Relaxed structures: P-421c Pd4Se(001) on Fd-3m HfW2(100)

1 cell of Pd4Se(001) on 1 of HfW2(100), with [100] along [011]; the film is strained by +1.7% and +1.7% in the plane and −2.0% along its normal. The learned potential PET-MAD placed the film on the substrate, for up to three pairs of terminations. DFT then relaxed up to 6 Å on each side of the interface, with the rest of the substrate held and the rest of the film rigid, and the same atoms of each slab alone.

The interface (7 Hf, 20 Pd, 5 Se and 14 W atoms), relaxed in r2SCAN+rVV10:
46
Lattice="5.3444 0 0 0 5.3444 0 0 0 40.32" pbc="T T F"
W 2.678 1.236 7.123
W 2.676 4.111 7.121
Hf 0.005 0.002 7.97
W 1.336 2.676 8.844
W 4.018 2.672 8.845
Hf 2.676 5.344 9.791
W 0.002 1.333 10.745
W 0.003 4.009 10.747
Hf 2.672 2.673 11.677
W 1.336 0 12.646
W 4.008 0 12.646
Hf 0 2.672 13.591
W 2.663 1.339 14.531
W 2.664 4.002 14.529
Hf 5.331 5.343 15.481
W 1.327 2.674 16.438
W 3.987 2.669 16.426
Hf 2.635 5.332 17.335
W 5.299 1.33 18.282
W 5.322 4.02 18.284
Hf 2.589 2.588 19.358
Pd 3.71 5.316 19.919
Pd 1.118 0.15 20.314
Pd 5.147 2.719 20.637
Pd 2.559 3.588 21.767
Pd 3.409 1.035 22.328
Se 5.212 4.648 22.443
Pd 0.837 1.641 22.991
Pd 4.068 3.151 24.061
Pd 1.565 4.433 24.171
Se 2.733 1.209 24.876
Pd 0.767 2.394 25.776
Pd 4.739 5.295 25.777
Pd 3.44 2.608 26.835
Pd 2.059 5.07 26.835
Se 0.076 3.84 27.696
Pd 4.195 0.484 28.567
Pd 1.303 1.851 28.563
Pd 4.017 3.164 29.582
Pd 1.487 4.512 29.578
Se 2.745 1.17 30.459
Pd 0.838 2.368 31.443
Pd 4.664 5.317 31.438
Pd 3.506 2.705 32.245
Pd 1.993 4.977 32.241
Se 0.075 3.843 33.248

The strained slab of P-421c Pd4Se(001) alone (20 Pd and 5 Se atoms), relaxed in r2SCAN+rVV10:
25
Lattice="5.3444 0 0 0 5.3444 0 0 0 25.92" pbc="T T F"
Pd 4.517 0.122 6.541
Pd 0.817 2.298 6.54
Pd 3.389 2.601 7.383
Pd 1.944 5.167 7.38
Se 5.34 3.881 8.146
Pd 4.083 0.55 9.16
Pd 1.255 1.872 9.16
Pd 3.937 3.209 10.166
Pd 1.404 4.556 10.162
Se 2.67 1.207 11.053
Pd 0.688 2.434 11.888
Pd 4.66 5.335 11.889
Pd 3.361 2.648 12.947
Pd 1.98 5.11 12.947
Se 5.341 3.88 13.808
Pd 4.115 0.524 14.679
Pd 1.223 1.891 14.675
Pd 3.938 3.204 15.695
Pd 1.407 4.552 15.691
Se 2.666 1.21 16.571
Pd 4.584 0.013 17.551
Pd 0.758 2.408 17.555
Pd 3.427 2.745 18.358
Pd 1.914 5.016 18.353
Se 5.34 3.883 19.36

The interface (7 Hf, 20 Pd, 5 Se and 14 W atoms), relaxed in r2SCAN+rVV10:
46
Lattice="5.3444 0 0 0 5.3444 0 0 0 40.32" pbc="T T F"
Hf 0.011 2.675 7.054
W 2.678 1.325 7.773
W 2.682 4.025 7.771
Hf 0.005 5.343 8.71
W 1.34 2.674 9.639
W 4.011 2.673 9.638
Hf 2.674 5.344 10.568
W 0.002 1.332 11.525
W 0.001 4.011 11.525
Hf 2.672 2.672 12.472
W 1.336 0 13.417
W 4.008 0 13.417
Hf 0.005 2.672 14.357
W 2.676 1.336 15.31
W 2.679 4.01 15.309
Hf 0.013 5.338 16.264
W 1.34 2.668 17.188
W 4.035 2.674 17.169
Hf 2.695 0.004 18.17
W 5.315 1.295 19.042
W 0.01 4.008 19.067
Pd 2.749 2.669 19.643
Pd 1.596 0.234 20.716
Pd 4.152 5.225 20.991
Pd 5.036 2.52 21.365
Se 1.844 3.484 22.149
Pd 2.961 1.465 23.022
Pd 0.515 0.086 23.17
Pd 3.279 4.187 24.021
Pd 0.406 2.764 24.117
Se 4.45 0.832 25.003
Pd 2.51 2.053 25.828
Pd 1.137 4.954 25.83
Pd 5.183 2.267 26.887
Pd 3.802 4.729 26.888
Se 1.819 3.499 27.749
Pd 0.593 0.143 28.619
Pd 3.046 1.51 28.616
Pd 0.416 2.823 29.635
Pd 3.23 4.171 29.631
Se 4.488 0.829 30.512
Pd 2.581 2.027 31.496
Pd 1.062 4.976 31.491
Pd 5.25 2.365 32.298
Pd 3.736 4.636 32.294
Se 1.818 3.502 33.3

The interface (7 Hf, 20 Pd, 5 Se and 14 W atoms), relaxed in r2SCAN+rVV10:
46
Lattice="5.3444 0 0 0 5.3444 0 0 0 40.32" pbc="T T F"
Hf 0.011 2.675 7.343
W 2.678 1.325 8.062
W 2.682 4.025 8.06
Hf 0.005 5.343 8.998
W 1.34 2.674 9.928
W 4.011 2.673 9.927
Hf 2.674 5.344 10.857
W 0.002 1.332 11.814
W 0.001 4.011 11.814
Hf 2.672 2.672 12.761
W 1.336 0 13.706
W 4.008 0 13.706
Hf 0 2.669 14.651
W 2.67 1.331 15.597
W 2.671 4.005 15.596
Hf 0 5.337 16.566
W 1.31 2.667 17.464
W 4.019 2.671 17.475
Hf 2.658 5.328 18.427
W 5.313 1.306 19.393
W 5.322 3.986 19.407
Pd 2.622 2.631 19.827
Pd 3.631 5.293 20.996
Se 1.193 0.388 21.386
Pd 4.686 2.627 21.722
Pd 1.84 3.567 22.313
Pd 2.556 1.183 23.311
Pd 5.095 5.241 23.324
Se 3.767 3.251 24.089
Pd 0.419 2.079 24.918
Pd 1.824 4.444 25.02
Pd 3.111 1.831 26.018
Pd 4.48 4.73 26.013
Se 1.121 0.609 26.877
Pd 5.25 2.597 27.74
Pd 2.348 3.97 27.739
Pd 2.581 1.318 28.758
Pd 5.004 5.245 28.756
Se 3.794 3.28 29.704
Pd 0.419 1.998 30.473
Pd 1.826 4.564 30.468
Pd 3.017 1.719 31.552
Pd 4.572 4.838 31.552
Se 1.121 0.611 32.62
Pd 5.193 2.677 33.021
Pd 2.388 3.884 33.014

The strained slab of P-421c Pd4Se(001) alone (20 Pd and 5 Se atoms), relaxed in r2SCAN+rVV10:
25
Lattice="5.3444 0 0 0 5.3444 0 0 0 25.6" pbc="T T F"
Pd 3.119 1.879 6.656
Pd 4.331 4.719 6.688
Se 1.07 0.609 7.068
Pd 5.273 2.531 8.127
Pd 2.184 4.025 8.128
Pd 2.462 1.284 9.216
Pd 5.042 5.274 9.231
Se 3.745 3.281 9.983
Pd 0.379 2.084 10.926
Pd 1.791 4.493 10.931
Pd 3.072 1.835 11.956
Pd 4.441 4.735 11.951
Se 1.082 0.613 12.815
Pd 5.211 2.601 13.679
Pd 2.309 3.974 13.678
Pd 2.542 1.322 14.696
Pd 4.965 5.249 14.694
Se 3.755 3.285 15.642
Pd 0.38 2.002 16.411
Pd 1.786 4.569 16.406
Pd 2.978 1.723 17.49
Pd 4.533 4.842 17.491
Se 1.082 0.615 18.558
Pd 5.154 2.681 18.959
Pd 2.349 3.888 18.952
